Relaxed surfaces of In7AlP8 (F-43m)

Miller indices refer to the conventional cell with roughly a = 11.8 Å. A slab's termination, or an adsorbate's site, needn't be the most stable one. Unless it was free, the lattice is the bulk crystal's, which may come from another functional.

A (210) slab (4 Al, 28 In and 32 P atoms), relaxed in r2SCAN+rVV10 with the first 28 atoms held:
64
Lattice="11.6601 0 0 -5.83 13.0364 0 0 0 24.769" pbc="T T F"
In 2.915 0.004 10.422
In -0.008 6.518 10.429
In 5.838 6.518 10.429
In 2.915 13.033 10.436
P 4.439 11.051 10.992
P 7.221 4.474 11.11
P 1.457 4.563 11.081
P -1.457 11.081 11.081
In 0 2.607 11.733
Al 5.83 2.607 11.733
In -2.915 9.118 11.729
In 2.915 9.132 11.736
P 1.457 0.652 12.384
P 7.221 0.74 12.355
P 4.373 7.17 12.385
P -1.391 7.2 12.473
In 2.915 5.211 13.043
In 8.745 5.218 13.029
In 0.008 11.733 13.036
In 5.822 11.733 13.036
P 4.439 3.23 13.599
P -1.457 3.259 13.688
P 1.391 9.689 13.718
P -4.373 9.777 13.688
In 2.915 1.311 14.343
In 8.745 1.297 14.336
Al 0 7.822 14.34
In 5.83 7.822 14.34
In 11.256 0.291 7.137
In 5.62 0.455 7.319
P -2.294 10.623 7.421
P 3.844 10.557 7.539
P 4.575 5.956 8.229
P 2.119 11.895 8.221
P -1.373 6.005 8.292
In -2.617 8.223 8.292
In 3.337 8.156 8.31
P -3.958 11.841 8.362
In -0.031 10.557 9.044
Al 5.808 10.507 9.166
In 3.372 4.129 9.471
In 9.125 4.09 9.456
P 10.34 1.882 9.614
P 4.59 1.924 9.78
P 1.339 8.514 9.767
P 7.074 8.586 9.803
P -1.598 12.302 14.985
P 4.219 12.33 14.968
P 1.492 6.021 15.066
P 7.414 5.875 15.16
In 6.28 3.583 15.338
In 0.287 3.777 15.487
In 2.914 10.221 15.668
In -3.009 10.291 15.754
P -0.951 8.778 16.346
Al -5.593 12.705 16.297
P 1.445 1.707 16.453
In 0.374 12.519 16.497
P 7.464 1.725 16.565
P 5.013 8.992 16.568
In -1.832 5.982 16.653
P 0.683 10.028 17.332
P 6.512 10.572 17.264
In 2.545 7.493 17.607

A (210) slab (4 Al, 28 In and 32 P atoms), relaxed in r2SCAN+rVV10 with the first 24 atoms held:
64
Lattice="11.6601 0 0 -5.83 13.0364 0 0 0 24.6805" pbc="T T F"
P 4.439 8.444 10.904
P 7.221 1.867 11.022
P 1.457 1.955 10.992
P -1.457 8.474 10.992
In 0 0 11.644
Al 5.83 0 11.644
In 2.915 6.525 11.648
In 8.745 6.511 11.641
P 4.373 4.563 12.296
P -4.373 11.081 12.296
P 1.391 11.17 12.266
P -1.391 4.592 12.385
In 8.745 2.611 12.941
In 0.008 9.125 12.948
In 5.822 9.125 12.948
In 2.915 2.604 12.955
P 4.439 0.622 13.511
P 10.203 0.652 13.599
P 1.391 7.081 13.629
P 7.288 7.17 13.6
In 2.915 11.726 14.248
Al 0 5.215 14.251
In 5.83 5.215 14.251
In -2.915 11.74 14.255
P 3.742 7.96 7.402
P -1.376 3.349 8.106
P 4.61 3.371 8.077
P 1.944 9.231 8.088
In 0.981 12.264 8.088
In 3.325 5.555 8.182
P -4.236 9.485 8.191
In -2.202 5.799 8.266
In 5.764 11.15 8.501
In 8.752 1.604 9.004
In -0.037 7.706 8.96
Al 5.709 7.937 8.997
In 3.36 1.62 9.357
P 7.186 6.06 9.524
P 1.397 5.761 9.742
P -1.275 12.404 9.694
P 4.152 12.441 9.734
In -0.114 3.816 10.297
In 5.868 3.976 10.272
In 2.748 10.23 10.342
In -2.918 10.422 10.293
P 1.389 3.333 14.869
P -1.549 9.737 14.876
P 4.153 9.654 14.856
P 7.364 3.247 15.039
In 6.267 0.899 15.298
In 0.073 1.188 15.644
In -3.046 7.818 15.641
In 2.899 7.437 15.689
P -1.05 6.203 16.155
Al 6.023 10.114 16.151
P -4.409 12.105 16.292
P 5.084 6.355 16.538
In 0.392 9.855 16.486
P 1.657 12.126 16.492
In 9.402 3.752 16.573
P 6.511 8.004 17.126
P 0.625 7.315 17.278
In 1.1 4.118 17.636
P -0.908 2.175 17.808

A (210) slab (4 Al, 28 In and 32 P atoms), relaxed in r2SCAN+rVV10 with the first 24 atoms held:
64
Lattice="11.6601 0 0 -5.83 13.0364 0 0 0 24.6805" pbc="T T F"
P 4.439 8.444 10.904
P 7.221 1.867 11.022
P 1.457 1.955 10.992
P -1.457 8.474 10.992
In 0 0 11.644
Al 5.83 0 11.644
In 2.915 6.525 11.648
In 8.745 6.511 11.641
P 4.373 4.563 12.296
P -4.373 11.081 12.296
P 1.391 11.17 12.266
P -1.391 4.592 12.385
In 8.745 2.611 12.941
In 0.008 9.125 12.948
In 5.822 9.125 12.948
In 2.915 2.604 12.955
P 4.439 0.622 13.511
P 10.203 0.652 13.599
P 1.391 7.081 13.629
P 7.288 7.17 13.6
In 2.915 11.726 14.248
Al 0 5.215 14.251
In 5.83 5.215 14.251
In -2.915 11.74 14.255
P 3.757 7.944 7.412
P -1.402 3.332 8.112
P 4.611 3.368 8.08
P 1.957 9.224 8.089
In 0.974 12.215 8.057
In 3.324 5.548 8.193
P -4.241 9.491 8.198
In -2.194 5.782 8.265
In 5.754 11.15 8.519
In 8.651 1.563 8.902
In -0.037 7.701 8.955
Al 5.718 7.93 9.002
In 3.374 1.619 9.368
P 7.193 6.054 9.531
P -1.271 12.402 9.694
P 4.149 12.459 9.739
P 1.392 5.753 9.751
In -0.132 3.804 10.285
In 5.876 3.967 10.273
In 2.761 10.245 10.337
In -2.916 10.423 10.289
P 1.379 3.325 14.875
P -1.526 9.744 14.904
P 4.154 9.656 14.861
P 7.356 3.24 15.045
In 6.261 0.887 15.3
In -3.057 7.843 15.635
In 0.062 1.167 15.651
In 2.907 7.434 15.673
P -1.08 6.189 16.136
Al 6.019 10.112 16.161
P -4.407 12.1 16.303
P 5.082 6.354 16.541
In 0.426 9.831 16.521
P 1.672 12.132 16.497
In 9.374 3.771 16.565
P 6.508 8.001 17.136
P 0.621 7.204 17.284
In 1.045 4.175 17.522
P -0.879 2.234 17.817

A (110) slab (5 Al, 35 In and 40 P atoms), relaxed in r2SCAN+rVV10 with the first 32 atoms held:
80
Lattice="8.2449 0 0 0 11.6601 0 0 0 32.9845" pbc="T T F"
In 0 0 13.447
In 4.122 0.008 13.447
P 1.968 4.439 13.447
P 6.277 4.439 13.447
Al 0 5.83 13.447
In 4.122 5.822 13.447
P 2.061 10.203 13.447
P 6.184 10.203 13.447
P 0 7.221 15.415
P 0 1.457 15.508
In 2.067 2.915 15.503
In 6.178 2.915 15.503
P 4.122 7.288 15.508
In 2.056 8.745 15.514
In 6.189 8.745 15.514
P 4.122 1.391 15.602
Al 4.122 0 17.57
P 2.061 4.373 17.57
P 6.184 4.373 17.57
In 0 5.838 17.57
In 4.122 5.83 17.57
P 2.155 10.269 17.57
P 6.09 10.269 17.57
In 0 11.652 17.57
P 4.122 1.391 19.537
P 0 1.457 19.631
In 2.067 2.915 19.636
In 6.178 2.915 19.636
P 4.122 7.288 19.631
In 2.056 8.745 19.625
In 6.189 8.745 19.625
P 0 7.221 19.724
P 4.122 7.168 6.945
P 0 1.186 6.956
P 0 7.238 7.061
P 4.122 1.051 7.252
In 2.058 2.4 7.691
In 6.187 2.4 7.691
In 2.104 8.443 7.694
In 6.141 8.443 7.694
In 4.122 5.835 9.135
In 0 5.859 9.217
In 0 11.645 9.231
P 2.057 4.361 9.262
P 6.188 4.361 9.262
P 2.158 10.28 9.412
P 6.087 10.28 9.412
Al 4.122 11.654 9.362
P 0 1.443 11.347
P 4.122 1.413 11.318
P 4.122 7.215 11.317
In 2.058 2.935 11.391
In 6.187 2.935 11.391
In 2.054 8.692 11.428
In 6.191 8.692 11.428
P 0 7.162 11.463
P 1.971 4.415 21.72
P 6.274 4.415 21.72
Al 0 5.81 21.658
In 4.122 5.814 21.678
P 2.058 10.166 21.723
P 6.186 10.166 21.723
In 4.122 11.642 21.65
In 0 11.651 21.679
P 0 7.211 23.618
P 0 1.487 23.746
P 4.122 1.421 23.784
P 4.122 7.259 23.778
In 2.059 8.727 23.847
In 6.186 8.727 23.847
In 2.065 2.947 23.865
In 6.18 2.947 23.865
Al 4.122 11.261 25.275
In 0 5.415 25.399
In 0 11.279 25.413
In 4.122 5.411 25.473
P 2.181 10.141 25.982
P 6.064 10.141 25.982
P 2.052 4.172 26.122
P 6.193 4.172 26.122
